Relaxed structures from a DFT study of gaseous Y(MeCp); name: (methylcyclopentadienyl)yttrium

They can include metastable forms and fragments. An ion may have rearranged or come apart. Learned potentials proposed many of the starting structures.

The neutral form of Y(MeCp) (6 C, 7 H and 1 Y atoms, singlet), relaxed in ωB97X-D3(BJ):
14
pbc="F F F"
Y -1.829 -1.324 -0.259
C 0.106 -0.314 1.149
C 0.485 -0.112 -0.204
C 1.667 -0.729 -0.9
C -0.436 0.809 -0.765
C -1.364 1.187 0.24
C -1.028 0.492 1.424
H 0.616 -0.968 1.858
H 1.483 -0.845 -1.979
H 1.907 -1.719 -0.485
H 2.559 -0.091 -0.781
H -0.419 1.174 -1.793
H -2.193 1.884 0.117
H -1.553 0.557 2.378

The cation of Y(MeCp) (6 C, 7 H and 1 Y atoms, charge +1, doublet), relaxed in ωB97X-D3(BJ):
14
pbc="F F F"
Y -1.78 -1.266 -0.227
C 0.1 -0.328 1.145
C 0.477 -0.127 -0.212
C 1.664 -0.734 -0.908
C -0.453 0.793 -0.772
C -1.378 1.173 0.238
C -1.036 0.48 1.424
H 0.623 -0.968 1.86
H 1.494 -0.839 -1.99
H 1.926 -1.717 -0.49
H 2.541 -0.08 -0.778
H -0.433 1.168 -1.798
H -2.199 1.884 0.122
H -1.545 0.561 2.387

The anion of Y(MeCp) (6 C, 7 H and 1 Y atoms, charge -1, doublet), relaxed in ωB97X-D3(BJ):
14
pbc="F F F"
Y -1.891 -1.303 -0.204
C 0.122 -0.313 1.146
C 0.499 -0.096 -0.201
C 1.679 -0.713 -0.902
C -0.433 0.804 -0.772
C -1.389 1.163 0.226
C -1.043 0.466 1.425
H 0.645 -0.965 1.848
H 1.49 -0.815 -1.982
H 1.895 -1.718 -0.505
H 2.587 -0.096 -0.773
H -0.416 1.156 -1.805
H -2.204 1.878 0.106
H -1.543 0.551 2.391
